Relaxed structures from a DFT study of interstitial H in amorphous In-Ga-Zn oxide (In:Ga:Zn = 1:3:2)

They can include metastable forms and reference structures, such as a clean host or a free molecule. Learned potentials proposed many of the starting structures, and made any amorphous part.

A periodic cell (Ga36HIn12O96Zn24, charge +1), relaxed in HSE06:
169
Lattice="12.8171 0 0 0 12.8171 0 0 0 12.8171" pbc="T T T"
O 12.725 0.443 0.011
Ga 3.304 10.26 0.128
O 12.504 10.778 0.429
O 2.903 12.041 0.36
O 4.937 9.442 0.51
Ga 0.014 5.122 0.645
O 11.665 6.527 0.65
Ga 2.898 5.095 0.765
O 6.354 7.047 0.794
Ga 9.734 0.589 0.91
Zn 4.487 7.582 0.915
O 6.033 12.218 0.932
O 12.548 3.273 0.963
In 0.331 8.914 1.142
Ga 4.314 2.707 1.226
Ga 9.38 9.037 1.208
Zn 7.758 3.336 1.644
O 2.381 9.529 1.565
Zn 6.239 10.33 1.57
O 8.29 1.335 1.655
O 9.018 7.275 1.702
Ga 12.511 12.163 1.703
O 4.293 4.488 1.779
O 1.417 5.415 1.755
O 11.061 9.096 1.997
O 8.117 10.076 2.026
Zn 2.664 0.093 2.07
Ga 6.648 0.689 2.054
O 6.024 2.465 2.285
O 10.78 12.672 2.258
Ga 7.316 6.984 2.351
O 3.469 1.739 2.543
O 0.742 0.666 2.563
Ga 0.083 2.393 2.573
O 3.837 6.96 2.584
In 10.97 6.953 2.593
O 0.471 7.771 2.854
O 8.811 4.225 3.003
O 11.68 5.068 2.991
O 6.521 5.469 3.105
O 4.987 10.467 3.105
Ga 3.17 10.165 3.182
O 0.054 11.027 3.234
O 11.181 2.255 3.325
Ga 2.237 7.43 3.352
Ga 4.615 5.458 3.451
Ga 10.478 3.911 3.644
Zn 0.677 5.158 3.667
O 2.687 11.848 3.713
O 6.108 0.367 3.778
O 7.254 8.142 3.802
O 0.976 3.263 3.879
Ga 8.204 9.716 3.879
Ga 10.826 0.552 4.007
In 11.496 9.675 4.043
Ga 5.67 2.181 4.229
In 2.753 2.46 4.407
Ga 7.61 4.658 4.366
O 2.282 5.93 4.447
O 10.528 7.78 4.39
O 2.659 8.908 4.367
O 4.448 3.688 4.507
Ga 5.576 11.544 4.454
Ga 0.946 12.166 4.506
O 9.696 10.524 4.622
O 7.198 10.857 4.902
O 9.364 0.68 5.092
O 7.181 2.963 5.05
O 12.135 0.076 5.18
O 4.892 6.242 5.168
O 1.848 0.931 5.421
O 10.123 4.112 5.437
Zn 6.466 7.355 5.391
O 4.736 1.397 5.824
O 0.015 5.816 5.752
O 7.665 5.785 5.763
Zn 11.626 7.398 5.879
O 12.433 9.19 5.876
Zn 1.619 9.256 5.936
In 8.994 2.415 6.146
O 4.749 11.296 6.062
In 8.686 11.783 6.067
Ga 1.797 6.041 6.214
O 1.407 11.192 6.164
In 3.135 12.469 6.398
In 4.651 4.823 6.569
Zn 12.749 1.111 6.761
O 2.57 4.469 6.899
In 11.688 4.535 6.855
O 2.161 7.65 7.012
O 6.519 8.364 7.033
Ga 5.961 1.795 7.104
Zn 8.961 5.665 7.079
Zn 5.711 10.074 7.195
O 7.69 1.085 7.277
O 11.377 2.482 7.275
Zn 12.327 10.575 7.288
O 10.689 6.542 7.444
O 10.24 11.21 7.637
O 5.769 3.518 7.686
O 7.444 11.016 7.682
O 9.047 3.616 7.862
O 1.372 1.756 8.036
O 4.599 6.325 8.242
Ga 1.708 3.541 8.308
O 12.555 12.447 8.296
Ga 3.318 7.777 8.434
O 0.175 4.553 8.481
O 3.068 12.342 8.489
H 5.501 12.742 8.538
O 4.035 9.506 8.559
Ga 8.855 10.299 8.573
In 6.46 7.206 8.66
O 12.306 9.104 8.716
O 5.547 0.866 8.754
Ga 10.405 2.739 8.848
O 7.951 5.803 8.815
Ga 11.008 7.843 8.833
Zn 7.241 3.98 8.862
Ga 1.358 0.158 9.103
O 9.275 8.639 9.169
Ga 10.877 12.205 9.196
In 7.89 0.706 9.391
O 10.033 1.04 9.379
Zn 3.902 0.827 9.842
O 2.807 3.737 9.788
Ga 3.365 10.788 9.823
O 2.616 6.873 9.872
O 8.928 11.602 9.911
Zn 3.955 5.352 10.014
Zn 9.488 5.639 10.01
O 7.635 2.638 10.209
O 11.233 6.631 10.202
O 10.417 3.917 10.287
Zn 12.388 4.835 10.312
O 1.56 11.325 10.281
Zn 0.269 9.804 10.363
O 6.375 7.68 10.63
O 11.576 11.166 10.556
O 2.185 1.109 10.675
O 5.635 4.79 10.796
O 4.564 12.03 10.761
O 0.137 2.904 11.008
Zn 8.34 8.46 10.984
Ga 1.977 2.924 11.234
O 3.497 9.57 11.241
O 7.147 0.185 11.322
Zn 5.467 9.182 11.431
Zn 6.197 3.068 11.528
Ga 1.772 7.051 11.479
Zn 9.07 3.081 11.581
O 8.826 6.63 11.551
Ga 8.131 11.5 11.602
O 7.295 9.935 11.721
O 0.772 5.461 11.755
O 0.714 8.514 11.875
In 6.9 5.945 11.986
Zn 10.708 7.192 12.007
Zn 1.454 12.487 11.953
Ga 5.46 0.039 12.128
Ga 10.989 10.782 12.201
O 10.043 9.135 12.271
Ga 12.097 2.096 12.388
O 5.066 1.832 12.491
O 3.243 6.578 12.549
O 10.274 1.909 12.552
O 7.661 3.982 12.652
O 9.555 11.839 12.738
O 2.819 3.374 12.793

A periodic cell (Ga36HIn12O96Zn24, charge +1), relaxed in r2SCAN:
169
Lattice="12.8171 0 0 0 12.8171 0 0 0 12.8171" pbc="T T T"
O 0.047 0.44 0.01
Ga 3.325 10.258 0.107
O 3.257 12.16 0.26
O 12.463 10.768 0.401
O 4.926 9.415 0.516
Ga 2.879 5.093 0.749
Ga 12.815 5.135 0.664
O 11.723 6.62 0.655
O 6.359 7.035 0.76
Ga 9.747 0.589 0.92
O 12.583 3.267 0.945
Zn 4.495 7.54 0.886
O 6.081 12.198 1.022
In 0.278 8.88 1.111
Ga 9.367 9.045 1.205
Ga 4.333 2.742 1.288
O 2.301 9.703 1.522
Zn 6.245 10.284 1.587
O 8.329 1.367 1.688
Zn 7.761 3.36 1.661
O 9.012 7.27 1.675
Ga 12.542 12.134 1.692
O 4.287 4.534 1.784
O 1.417 5.451 1.759
O 11.037 9.107 2.015
O 8.118 10.09 2.041
Zn 2.73 0.121 2.07
Ga 6.696 0.701 2.112
O 10.811 12.65 2.239
O 6.04 2.478 2.309
Ga 7.31 6.989 2.331
O 0.786 0.646 2.551
O 3.473 1.775 2.601
Ga 0.113 2.375 2.561
O 3.836 7.021 2.58
In 10.943 6.953 2.609
O 11.686 5.054 2.927
O 0.456 7.793 2.87
O 8.838 4.297 2.968
O 6.507 5.487 3.096
O 4.97 10.449 3.09
Ga 3.145 10.179 3.177
O 0.077 11.013 3.229
O 11.192 2.239 3.283
Ga 2.217 7.425 3.353
Ga 4.595 5.5 3.459
Ga 10.49 3.896 3.627
Zn 0.66 5.154 3.663
O 2.706 11.88 3.707
O 6.12 0.378 3.831
O 7.255 8.148 3.788
O 0.967 3.261 3.889
Ga 8.216 9.722 3.903
Ga 10.82 0.541 3.994
In 11.492 9.687 4.06
Ga 5.666 2.197 4.266
Ga 7.629 4.696 4.344
O 2.3 5.9 4.415
O 10.5 7.781 4.414
O 2.628 8.919 4.356
Ga 5.559 11.532 4.438
In 2.752 2.497 4.5
O 4.466 3.722 4.514
Ga 0.945 12.171 4.498
O 9.691 10.56 4.644
O 7.17 10.831 4.931
O 9.34 0.691 5.038
O 7.205 2.994 4.975
O 12.118 0.053 5.178
O 4.871 6.297 5.167
O 1.796 0.937 5.447
O 10.127 4.093 5.421
Zn 6.465 7.375 5.377
O 0.006 5.798 5.71
O 7.66 5.802 5.768
O 4.667 1.419 5.851
Zn 11.613 7.385 5.892
Zn 1.607 9.25 5.946
O 12.419 9.179 5.901
O 4.709 11.255 6.028
In 8.924 2.408 6.127
In 8.629 11.84 6.1
Ga 1.796 5.998 6.187
O 1.4 11.184 6.154
In 3.135 12.475 6.398
In 4.698 4.819 6.543
Zn 12.769 1.103 6.748
O 2.581 4.411 6.84
In 11.69 4.512 6.857
O 2.139 7.613 6.982
O 6.526 8.38 7.016
Zn 8.95 5.611 7.095
Zn 5.74 10.102 7.146
O 7.655 1.008 7.193
Ga 5.874 1.705 7.216
O 11.408 2.459 7.302
Zn 12.3 10.577 7.297
O 10.683 6.517 7.448
O 5.831 3.515 7.623
O 7.423 11.003 7.719
O 10.218 11.208 7.662
O 9.023 3.598 7.855
O 1.408 1.743 8.053
O 4.614 6.301 8.228
Ga 1.729 3.539 8.298
O 12.548 12.447 8.3
Ga 3.308 7.72 8.396
O 0.219 4.585 8.468
O 3.978 9.462 8.501
O 3.032 12.288 8.495
In 6.49 7.204 8.637
Ga 8.838 10.29 8.61
O 12.292 9.106 8.731
Ga 10.363 2.697 8.836
O 7.952 5.767 8.837
Ga 11 7.825 8.837
O 5.604 0.963 8.871
Zn 7.188 3.949 8.923
Ga 1.347 0.157 9.119
O 9.259 8.614 9.185
Ga 10.845 12.226 9.189
In 7.728 0.637 9.371
O 9.942 1.011 9.358
Zn 3.945 0.931 9.655
Ga 3.263 10.707 9.715
O 2.846 3.729 9.771
O 2.621 6.827 9.852
Zn 3.998 5.333 10.002
Zn 9.5 5.602 10.01
O 8.842 11.585 9.965
O 7.682 2.592 10.24
O 11.245 6.608 10.205
H 5.451 11.987 10.203
O 10.448 3.888 10.279
Zn 12.396 4.79 10.3
O 1.544 11.325 10.333
Zn 0.219 9.813 10.388
O 11.541 11.184 10.548
O 6.363 7.63 10.629
O 2.316 1.094 10.662
O 4.615 11.95 10.698
O 5.669 4.703 10.752
O 0.192 2.846 10.963
Zn 8.335 8.443 11.007
Ga 2.032 2.911 11.223
O 3.507 9.587 11.211
O 6.917 0.095 11.348
Ga 1.754 7.025 11.447
Zn 5.455 9.104 11.442
Zn 6.217 2.962 11.525
Zn 9.103 3.032 11.578
O 8.842 6.608 11.552
Ga 8.026 11.503 11.656
O 0.758 5.433 11.755
O 0.723 8.511 11.844
O 7.263 9.886 11.77
In 6.915 5.885 11.968
Zn 10.71 7.182 12
Zn 1.594 12.537 11.96
Ga 10.931 10.797 12.187
Ga 5.232 0.022 12.338
O 10.027 9.127 12.263
Ga 12.161 2.073 12.373
O 10.334 1.869 12.535
O 3.239 6.572 12.522
O 5.033 1.844 12.564
O 7.675 3.936 12.65
O 2.811 3.369 12.811
O 9.495 11.844 12.75

A periodic cell (Ga36HIn12O96Zn24, charge +1), relaxed in HSE06:
169
Lattice="12.8171 0 0 0 12.8171 0 0 0 12.8171" pbc="T T T"
O 0.042 0.438 0.009
Ga 3.351 10.277 0.109
O 3.245 12.163 0.25
O 12.445 10.782 0.412
O 4.935 9.409 0.514
O 11.654 6.518 0.648
Ga 12.816 5.11 0.654
Ga 2.877 5.087 0.757
O 6.361 7.026 0.771
Ga 9.735 0.587 0.917
Zn 4.498 7.538 0.904
O 12.567 3.253 0.954
O 6.07 12.213 1.015
In 0.309 8.93 1.122
Ga 9.378 9.031 1.213
Ga 4.337 2.74 1.282
O 2.321 9.72 1.516
Zn 6.245 10.301 1.58
O 8.315 1.358 1.678
Zn 7.764 3.355 1.66
O 9.015 7.269 1.696
Ga 12.522 12.146 1.7
O 4.28 4.521 1.791
O 1.407 5.407 1.758
O 11.056 9.087 2.005
O 8.123 10.074 2.033
Zn 2.71 0.108 2.053
Ga 6.681 0.711 2.108
O 10.798 12.669 2.246
O 6.036 2.48 2.318
Ga 7.313 6.987 2.337
O 0.772 0.646 2.546
O 3.467 1.759 2.565
Ga 0.102 2.373 2.565
In 10.964 6.94 2.59
O 3.84 6.995 2.593
O 0.487 7.78 2.814
O 8.843 4.274 2.978
O 11.687 5.056 2.978
O 6.517 5.479 3.094
O 4.971 10.461 3.088
Ga 3.153 10.178 3.176
O 0.05 11.018 3.236
O 11.193 2.244 3.3
Ga 2.226 7.418 3.354
Ga 4.611 5.477 3.457
Ga 10.49 3.896 3.646
Zn 0.675 5.131 3.666
O 2.689 11.869 3.688
O 6.106 0.384 3.819
O 7.242 8.15 3.786
O 0.98 3.24 3.882
Ga 8.202 9.719 3.89
Ga 10.828 0.553 4.003
In 11.484 9.674 4.053
Ga 5.675 2.191 4.288
Ga 7.635 4.686 4.34
O 2.625 8.918 4.343
In 2.755 2.452 4.446
O 2.28 5.915 4.435
O 10.537 7.77 4.387
Ga 5.561 11.541 4.432
O 4.446 3.685 4.518
Ga 0.948 12.162 4.503
O 9.686 10.523 4.645
O 7.181 10.858 4.896
O 7.211 2.992 4.985
O 9.363 0.681 5.073
O 12.137 0.075 5.173
O 4.891 6.241 5.169
O 1.836 0.919 5.438
O 10.133 4.063 5.439
Zn 6.47 7.35 5.378
O -0.001 5.784 5.736
O 7.707 5.815 5.733
O 4.703 1.392 5.866
Zn 11.619 7.378 5.885
Zn 1.609 9.247 5.939
O 12.419 9.181 5.886
O 4.709 11.245 6.014
In 8.917 2.402 6.136
In 8.654 11.814 6.079
Ga 1.78 6.004 6.201
O 1.409 11.183 6.152
In 3.143 12.458 6.4
In 4.66 4.798 6.553
Zn 12.762 1.105 6.761
O 2.571 4.436 6.871
In 11.683 4.511 6.868
O 2.13 7.614 6.992
O 6.484 8.343 7.026
Zn 8.954 5.628 7.089
Zn 5.76 10.089 7.117
O 7.664 1.025 7.226
Ga 5.884 1.702 7.233
O 11.419 2.473 7.328
Zn 12.291 10.563 7.3
O 10.687 6.525 7.45
O 5.827 3.518 7.613
O 7.467 10.959 7.652
O 10.241 11.217 7.665
O 9.036 3.596 7.853
O 1.412 1.749 8.046
O 4.589 6.296 8.236
Ga 1.716 3.542 8.304
O 12.553 12.457 8.313
Ga 3.29 7.723 8.408
O 0.207 4.579 8.474
O 3.948 9.464 8.507
O 3.035 12.297 8.491
In 6.457 7.178 8.645
Ga 8.86 10.301 8.598
O 12.3 9.098 8.731
Ga 10.367 2.702 8.847
O 7.943 5.773 8.819
Ga 11.004 7.829 8.838
O 5.613 0.98 8.893
Zn 7.219 3.939 8.881
Ga 1.352 0.165 9.114
O 9.279 8.634 9.184
Ga 10.855 12.236 9.191
In 7.743 0.675 9.389
O 9.955 1.018 9.374
Zn 3.934 0.941 9.645
Ga 3.259 10.716 9.714
O 2.83 3.729 9.774
O 2.618 6.85 9.878
O 8.818 11.605 9.935
Zn 3.978 5.336 10.011
Zn 9.491 5.615 10.003
O 7.688 2.618 10.241
O 11.233 6.616 10.204
H 5.441 12.047 10.18
O 10.439 3.899 10.278
Zn 12.388 4.8 10.303
O 1.543 11.33 10.321
Zn 0.217 9.818 10.389
O 11.518 11.171 10.547
O 2.298 1.103 10.65
O 6.365 7.641 10.618
O 4.625 11.982 10.698
O 5.646 4.74 10.793
O 0.184 2.854 10.985
Zn 8.332 8.448 10.989
Ga 2.02 2.916 11.226
O 3.525 9.624 11.214
O 6.939 0.112 11.349
Zn 5.464 9.121 11.433
Zn 6.221 3.002 11.523
O 8.823 6.613 11.541
Ga 1.746 7.028 11.47
Zn 9.108 3.053 11.591
Ga 8.035 11.51 11.634
O 7.269 9.902 11.745
O 0.755 5.44 11.757
O 0.713 8.512 11.867
In 6.912 5.9 11.976
Zn 10.694 7.175 12.004
Zn 1.593 12.544 11.952
Ga 10.923 10.791 12.191
Ga 5.261 0.047 12.321
O 10.024 9.125 12.273
Ga 12.152 2.065 12.381
O 10.328 1.865 12.539
O 5.048 1.859 12.56
O 3.218 6.58 12.554
O 7.68 3.955 12.655
O 9.494 11.848 12.737
O 2.817 3.375 12.8

A periodic cell (Ga36HIn12O96Zn24, charge +1), relaxed in r2SCAN:
169
Lattice="12.8171 0 0 0 12.8171 0 0 0 12.8171" pbc="T T T"
O 0.031 0.483 0.039
Ga 3.406 10.343 0.092
O 5.058 9.514 0.295
O 12.511 10.817 0.384
O 3.06 12.145 0.377
Ga 0.07 5.125 0.608
O 11.632 6.441 0.61
Ga 2.983 5.21 0.719
O 6.379 7.066 0.798
Ga 9.758 0.605 0.941
O 12.64 3.281 0.969
Zn 4.584 7.759 1.015
O 6.038 12.196 0.993
In 0.36 8.981 1.127
Ga 4.326 2.765 1.247
Ga 9.38 9.058 1.187
O 2.447 9.59 1.516
Zn 6.232 10.321 1.63
O 8.31 1.348 1.689
Zn 7.771 3.349 1.68
O 4.356 4.57 1.745
O 1.478 5.492 1.706
O 9.038 7.288 1.669
Ga 12.554 12.18 1.687
O 11.071 9.117 1.964
O 8.123 10.091 2.036
Zn 2.715 0.155 2.105
Ga 6.652 0.705 2.073
O 6.029 2.485 2.299
O 10.819 12.658 2.256
Ga 7.358 7.001 2.354
O 0.771 0.661 2.612
O 3.429 1.841 2.571
Ga 0.126 2.398 2.595
O 3.853 7.023 2.57
In 10.992 6.954 2.555
O 0.469 7.796 2.818
O 8.854 4.299 2.975
O 11.714 5.071 2.993
O 6.545 5.499 3.104
O 4.975 10.41 3.108
Ga 3.14 10.191 3.185
O 0.119 11.002 3.195
O 11.199 2.257 3.301
Ga 2.228 7.442 3.327
Ga 4.641 5.507 3.435
Ga 10.502 3.916 3.649
Zn 0.697 5.166 3.63
O 2.73 11.887 3.734
O 6.063 0.376 3.795
O 7.279 8.161 3.807
O 0.981 3.284 3.922
Ga 8.238 9.738 3.896
Ga 10.827 0.555 4.003
In 11.501 9.697 4.028
Ga 5.675 2.202 4.254
Ga 7.655 4.704 4.359
O 2.294 5.932 4.407
O 10.52 7.792 4.357
O 2.62 8.921 4.357
Ga 5.556 11.528 4.449
In 2.769 2.506 4.511
O 4.483 3.744 4.491
Ga 0.951 12.187 4.492
O 9.712 10.569 4.642
O 7.191 10.869 4.892
O 9.347 0.704 5.043
O 7.208 3 4.968
O 4.872 6.327 5.142
O 12.119 0.041 5.181
O 1.804 0.941 5.446
O 10.104 4.111 5.44
Zn 6.466 7.403 5.389
O 0.003 5.817 5.729
O 4.665 1.448 5.844
O 7.637 5.806 5.792
Zn 11.591 7.386 5.861
O 12.407 9.182 5.884
Zn 1.58 9.257 5.924
O 4.712 11.252 6.043
In 8.911 2.409 6.136
In 8.63 11.854 6.092
Ga 1.791 6.006 6.176
O 1.393 11.187 6.151
In 3.134 12.477 6.407
In 4.72 4.829 6.496
Zn 12.753 1.104 6.752
O 2.596 4.427 6.819
In 11.684 4.521 6.862
O 2.134 7.624 6.998
O 6.481 8.4 7.037
Zn 8.942 5.601 7.107
O 7.634 1.014 7.18
Ga 5.854 1.731 7.229
Zn 5.71 10.139 7.247
O 11.387 2.467 7.311
Zn 12.308 10.587 7.282
O 10.664 6.535 7.43
O 5.828 3.548 7.621
O 7.436 11.013 7.696
O 10.217 11.207 7.665
O 9.003 3.601 7.864
O 1.382 1.759 8.038
O 4.633 6.307 8.196
Ga 1.727 3.542 8.263
Ga 3.368 7.758 8.324
O 12.556 12.46 8.283
O 0.231 4.612 8.453
O 3.044 12.281 8.493
In 6.523 7.215 8.649
O 4.069 9.467 8.633
Ga 8.836 10.288 8.597
O 12.268 9.111 8.727
Ga 10.329 2.682 8.842
Ga 10.984 7.823 8.823
O 5.622 1.031 8.896
Zn 7.188 3.942 8.934
O 7.956 5.77 8.859
Ga 1.372 0.179 9.118
O 9.212 8.599 9.181
Ga 10.868 12.236 9.166
O 9.909 0.984 9.347
In 7.679 0.601 9.366
O 2.808 3.806 9.741
Zn 4.038 0.719 9.78
Ga 3.318 10.772 9.838
Zn 4.068 5.261 9.895
Zn 9.497 5.582 10.045
O 2.894 7.027 9.989
O 8.8 11.531 9.983
O 7.695 2.591 10.241
O 11.233 6.597 10.183
O 10.452 3.874 10.281
Zn 12.404 4.786 10.289
O 1.511 11.381 10.314
Zn 0.232 9.854 10.366
O 11.53 11.2 10.537
O 2.316 1.128 10.655
O 6.23 7.638 10.657
O 5.691 4.705 10.768
O 4.489 11.893 10.854
O 0.21 2.905 11.003
Zn 8.316 8.408 10.991
Zn 4.457 8.157 11.078
Ga 2.069 2.934 11.203
O 3.131 9.513 11.275
O 7.021 0.158 11.401
Zn 6.226 2.943 11.525
Ga 1.731 7.103 11.463
Zn 9.094 3.021 11.587
O 8.815 6.623 11.55
O 0.832 5.477 11.702
Ga 8.081 11.552 11.683
O 0.54 8.466 11.837
O 7.42 9.859 11.946
In 6.912 5.875 12.026
Zn 10.775 7.235 11.969
Zn 1.573 12.561 11.958
H 6.462 9.708 12.148
O 10.045 9.134 12.238
Ga 10.968 10.794 12.186
Ga 5.311 12.812 12.221
Ga 12.166 2.11 12.396
O 3.292 6.777 12.546
O 5.046 1.817 12.555
O 10.338 1.901 12.57
O 2.898 3.488 12.743
O 7.673 3.934 12.669
O 9.543 11.847 12.773

A periodic cell (Ga36HIn12O96Zn24, charge +1), relaxed in HSE06:
169
Lattice="12.8171 0 0 0 12.8171 0 0 0 12.8171" pbc="T T T"
O 0.014 0.476 0.033
Ga 3.413 10.342 0.098
O 5.061 9.506 0.293
O 12.494 10.82 0.402
O 3.026 12.125 0.367
Ga 0.068 5.114 0.604
O 11.593 6.386 0.611
Ga 2.978 5.198 0.722
O 6.385 7.06 0.807
Ga 9.745 0.602 0.938
O 12.623 3.276 0.971
Zn 4.584 7.744 1.018
O 6.021 12.211 0.984
In 0.38 9.005 1.132
Ga 4.331 2.761 1.236
Ga 9.393 9.047 1.202
O 2.461 9.587 1.52
Zn 6.228 10.337 1.619
O 8.294 1.337 1.679
Zn 7.774 3.342 1.679
O 4.346 4.557 1.75
O 1.473 5.463 1.701
O 9.047 7.286 1.691
Ga 12.534 12.186 1.697
O 11.085 9.105 1.966
O 8.125 10.076 2.027
Zn 2.691 0.139 2.086
Ga 6.634 0.715 2.067
O 6.025 2.489 2.306
O 10.806 12.677 2.263
Ga 7.364 7.001 2.359
O 3.424 1.821 2.528
In 11.015 6.95 2.548
O 0.756 0.665 2.599
Ga 0.114 2.398 2.589
O 3.858 7.005 2.58
O 0.494 7.786 2.777
O 8.859 4.279 2.983
O 11.715 5.078 3.024
O 6.556 5.493 3.098
O 4.979 10.418 3.107
Ga 3.151 10.185 3.185
O 0.089 11.014 3.211
O 11.201 2.266 3.311
Ga 2.237 7.439 3.33
Ga 4.657 5.488 3.428
Zn 0.712 5.151 3.626
Ga 10.505 3.922 3.661
O 2.712 11.872 3.709
O 6.042 0.381 3.78
O 7.272 8.164 3.805
O 0.997 3.271 3.9
Ga 8.224 9.74 3.883
Ga 10.839 0.572 4.011
In 11.495 9.689 4.029
Ga 5.684 2.194 4.275
O 10.555 7.785 4.344
In 2.77 2.465 4.444
Ga 7.66 4.695 4.353
O 2.274 5.952 4.427
O 2.62 8.92 4.351
Ga 5.556 11.537 4.443
O 4.462 3.707 4.494
Ga 0.958 12.182 4.501
O 9.706 10.536 4.646
O 7.205 10.909 4.85
O 7.216 2.998 4.975
O 9.373 0.697 5.076
O 4.894 6.269 5.14
O 12.141 0.074 5.179
O 1.854 0.928 5.427
Zn 6.472 7.377 5.388
O 10.118 4.084 5.452
O 7.69 5.822 5.753
O 12.812 5.809 5.756
O 4.707 1.422 5.86
Zn 11.597 7.386 5.865
O 12.41 9.19 5.878
Zn 1.583 9.263 5.92
O 4.713 11.241 6.029
In 8.91 2.407 6.141
In 8.653 11.833 6.073
Ga 1.773 6.018 6.191
O 1.407 11.194 6.151
In 3.148 12.469 6.408
In 4.674 4.802 6.501
Zn 12.738 1.107 6.772
O 2.582 4.458 6.851
In 11.678 4.522 6.873
O 2.13 7.632 7.009
O 6.438 8.361 7.043
Zn 8.949 5.616 7.1
O 7.65 1.029 7.211
Ga 5.87 1.731 7.244
Zn 5.719 10.122 7.227
O 11.395 2.483 7.337
Zn 12.294 10.573 7.294
O 10.668 6.543 7.44
O 5.829 3.556 7.603
O 7.474 10.96 7.628
O 10.237 11.216 7.672
O 9.016 3.603 7.858
O 1.385 1.763 8.026
O 4.607 6.298 8.201
Ga 1.713 3.545 8.27
Ga 3.357 7.759 8.336
O 12.559 12.468 8.299
O 0.217 4.605 8.462
O 3.051 12.292 8.487
In 6.488 7.185 8.649
O 4.058 9.465 8.649
Ga 8.854 10.297 8.587
O 12.274 9.102 8.732
O 7.947 5.777 8.841
Ga 10.983 7.827 8.835
O 5.639 1.059 8.918
Ga 10.331 2.689 8.853
Zn 7.212 3.937 8.896
Ga 1.381 0.186 9.109
O 9.228 8.619 9.187
Ga 10.875 12.245 9.174
In 7.696 0.644 9.383
O 9.924 0.993 9.366
O 2.793 3.804 9.744
Zn 4.038 0.722 9.769
Ga 3.321 10.784 9.843
Zn 4.048 5.262 9.907
Zn 9.489 5.596 10.034
O 2.895 7.043 10.007
O 8.773 11.553 9.952
O 7.703 2.619 10.241
O 11.219 6.608 10.194
O 10.442 3.886 10.281
Zn 12.399 4.797 10.295
O 1.514 11.384 10.296
Zn 0.234 9.855 10.369
O 11.508 11.185 10.54
O 2.301 1.133 10.643
O 6.23 7.649 10.639
O 5.67 4.738 10.803
O 4.495 11.914 10.853
O 0.204 2.912 11.023
Zn 8.296 8.41 10.976
Zn 4.459 8.181 11.06
Ga 2.059 2.933 11.204
O 3.14 9.536 11.28
O 7.045 0.171 11.403
Zn 6.231 2.978 11.522
O 8.791 6.625 11.541
Ga 1.737 7.106 11.483
Zn 9.1 3.042 11.6
O 0.825 5.491 11.709
Ga 8.092 11.555 11.662
O 0.563 8.477 11.861
O 7.408 9.877 11.916
Zn 1.561 12.561 11.946
In 6.906 5.883 12.036
Zn 10.739 7.215 11.989
H 6.461 9.722 12.145
Ga 5.339 0.014 12.201
Ga 10.964 10.785 12.193
O 10.04 9.131 12.255
Ga 12.156 2.104 12.402
O 5.059 1.828 12.546
O 10.332 1.9 12.577
O 3.288 6.766 12.561
O 2.9 3.486 12.734
O 7.676 3.952 12.675
O 9.544 11.85 12.761
